Relaxed structures: P-3m1 PtSe2(0001) on Fd-3m Bi2Ru2O7(111)

4 cells of PtSe2(0001) on 1 of Bi2Ru2O7(111), with [1-210] along [10-1]; the film is strained by −2.7% and −2.7% in the plane and +4.5% along its normal. The learned potential PET-MAD placed the film on the substrate, for up to three pairs of terminations. DFT then relaxed up to 6 Å on each side of the interface, with the rest of the substrate held and the rest of the film rigid, and the same atoms of each slab alone.

The interface (8 Bi, 28 O, 12 Pt, 8 Ru and 24 Se atoms), relaxed in r2SCAN+rVV10:
80
Lattice="7.2593 0 0 -3.6296 6.2867 0 0 0 40.32" pbc="T T F"
O 2.199 1.258 7.026
O 5.033 1.269 6.954
O 0.179 4.093 7.088
O 3.65 3.831 7.178
Bi 0.355 2.033 7.814
Ru 3.763 1.996 7.932
Bi 1.903 5.022 8.047
Bi -1.75 4.957 8.057
O -3.47 6.219 8.759
O 2.077 2.939 9.027
O 3.639 0.505 9.128
O 5.077 2.94 9.083
O -1.434 5.004 10.469
O 1.457 5.019 10.501
O -0.003 2.451 10.591
Bi 0.03 0.156 10.923
Ru 3.637 0 10.966
Ru 5.424 3.129 11.002
Ru 1.812 3.15 11.013
O 3.622 3.689 11.432
O 2.121 1.221 11.469
O 5.122 1.224 11.492
O 1.494 3.337 12.942
O -0.033 5.875 12.903
O -1.488 3.297 12.957
O 0.03 0.016 13.226
Bi 1.899 1.01 13.844
Bi 5.504 1.129 13.933
Ru 0.017 4.18 13.963
Bi 3.613 4.204 13.972
O 3.653 2.103 14.803
O 1.51 5.045 14.945
O -1.489 5.064 14.935
O -0.009 2.453 14.955
O 3.647 4.628 16.409
O 5.809 0.846 16.531
O 1.514 0.867 16.576
Ru -1.78 5.208 16.846
Ru 1.814 5.228 16.829
Ru 0.003 2.143 16.876
Bi 3.54 1.977 16.95
O -1.364 3.408 17.188
O 1.507 3.351 17.198
O 0.014 5.948 17.224
Se 0.007 2.036 19.557
Se -1.863 5.265 19.558
Se 1.88 5.268 19.551
Se 3.639 2.103 19.772
Pt 0.008 4.192 20.848
Pt 1.806 1.038 20.979
Pt 5.471 1.036 20.976
Pt 3.636 4.217 20.984
Se 0.007 0.004 22.335
Se -1.766 3.165 22.306
Se 1.78 3.168 22.305
Se 0.009 6.242 22.304
Se 0.013 2.114 25.201
Se 3.643 2.114 25.201
Se -1.802 5.257 25.201
Se 1.828 5.257 25.201
Pt 1.828 1.065 26.566
Pt 5.458 1.065 26.566
Pt 0.013 4.208 26.566
Pt 3.643 4.208 26.566
Se 0.013 0.017 27.933
Se 3.643 0.017 27.933
Se -1.802 3.161 27.933
Se 1.828 3.161 27.933
Se 0.015 2.117 30.726
Se 3.645 2.117 30.726
Se -1.8 5.261 30.726
Se 1.83 5.261 30.726
Pt 1.831 1.071 32.072
Pt 5.461 1.071 32.072
Pt 0.017 4.214 32.072
Pt 3.646 4.214 32.072
Se 0.017 0.023 33.442
Se 3.646 0.023 33.442
Se -1.798 3.167 33.442
Se 1.831 3.167 33.442

The strained slab of P-3m1 PtSe2(0001) alone (12 Pt and 24 Se atoms), relaxed in r2SCAN+rVV10:
36
Lattice="7.2593 0 0 -3.6296 6.2867 0 0 0 26.88" pbc="T T F"
Se 0.027 2.133 6.536
Se 3.657 2.133 6.536
Se -1.788 5.276 6.536
Se 1.842 5.276 6.536
Pt 1.842 1.085 7.899
Pt 5.472 1.085 7.899
Pt 0.028 4.228 7.899
Pt 3.657 4.228 7.899
Se 0.027 0.037 9.243
Se 3.657 0.037 9.243
Se -1.787 3.181 9.243
Se 1.842 3.18 9.243
Se 0.023 2.136 12.076
Se 3.653 2.136 12.076
Se -1.792 5.279 12.076
Se 1.838 5.279 12.076
Pt 1.838 1.087 13.441
Pt 5.468 1.087 13.441
Pt 0.024 4.231 13.441
Pt 3.653 4.231 13.441
Se 0.023 0.04 14.807
Se 3.653 0.04 14.807
Se -1.792 3.183 14.807
Se 1.838 3.183 14.807
Se 0.025 2.14 17.6
Se 3.655 2.14 17.6
Se -1.79 5.283 17.6
Se 1.84 5.283 17.6
Pt 1.842 1.093 18.947
Pt 5.471 1.093 18.947
Pt 0.027 4.236 18.947
Pt 3.657 4.236 18.947
Se 0.027 0.046 20.317
Se 3.656 0.046 20.317
Se -1.788 3.189 20.317
Se 1.842 3.189 20.317

The interface (8 Bi, 28 O, 12 Pt, 8 Ru and 24 Se atoms), relaxed in r2SCAN+rVV10:
80
Lattice="7.2593 0 0 -3.6296 6.2867 0 0 0 40.32" pbc="T T F"
O 0.074 2.598 7.003
O -1.335 5.053 6.984
O 1.497 5.06 6.962
Bi 3.403 6.183 7.002
O 5.162 1.256 7.427
Ru -1.693 3.223 7.368
Ru 1.819 3.17 7.429
O 3.666 3.843 7.415
Ru 0.018 6.275 7.428
O 2.302 1.332 7.884
O 3.614 6.281 9.082
O -1.49 3.326 9.275
O 1.535 3.338 9.322
O 0.022 5.948 9.321
Bi 1.84 1.062 10.145
Ru 0.012 4.2 10.254
Bi 5.561 1.068 10.407
Bi 3.681 4.293 10.419
O 3.661 2.12 10.901
O -0.034 2.484 11.29
O -1.491 5.014 11.294
O 1.513 5.06 11.296
O 5.817 0.857 12.71
O 3.663 4.605 12.705
O 1.535 0.88 12.817
Ru 0.011 2.121 13.249
Ru -1.769 5.229 13.236
Bi 3.5 2.038 13.289
Ru 1.847 5.252 13.254
O -1.38 3.393 13.685
O 1.51 3.353 13.678
O 0.029 5.928 13.723
O 2.35 5.554 15.024
O 0.087 1.691 15.164
O -2.054 5.393 15.226
O 3.428 2.086 15.436
Ru 7.206 0.015 16.204
Bi 1.622 3.009 16.35
Bi 5.301 3.31 16.279
Bi -0.14 6.233 16.29
O 1.566 0.875 17.145
O 5.9 0.783 17.235
O -0.222 4.208 17.191
O 3.681 4.545 17.151
Se 1.744 3.082 19.602
Se 5.347 3.069 19.601
Se -0.073 6.246 19.603
Se 3.557 6.224 19.603
Pt -0.082 2.027 20.941
Pt -1.897 5.178 20.94
Pt 1.743 5.186 20.943
Pt 3.549 2.036 20.962
Se 1.722 0.976 22.298
Se 5.373 0.985 22.295
Se -0.073 4.13 22.314
Se 3.554 4.146 22.298
Se 1.736 3.083 25.228
Se 5.365 3.083 25.228
Se -0.079 6.227 25.228
Se 3.55 6.227 25.228
Pt -0.079 2.035 26.593
Pt 3.551 2.035 26.593
Pt -1.894 5.178 26.593
Pt 1.736 5.178 26.593
Se 1.736 0.987 27.959
Se 5.365 0.987 27.959
Se -0.079 4.13 27.959
Se 3.55 4.13 27.959
Se 1.738 3.087 30.753
Se 5.367 3.087 30.753
Se -0.077 6.231 30.753
Se 3.552 6.231 30.753
Pt -0.075 2.04 32.099
Pt 3.554 2.04 32.099
Pt -1.89 5.184 32.099
Pt 1.739 5.184 32.099
Se 1.739 0.993 33.469
Se 5.369 0.993 33.469
Se -0.076 4.136 33.469
Se 3.554 4.136 33.469
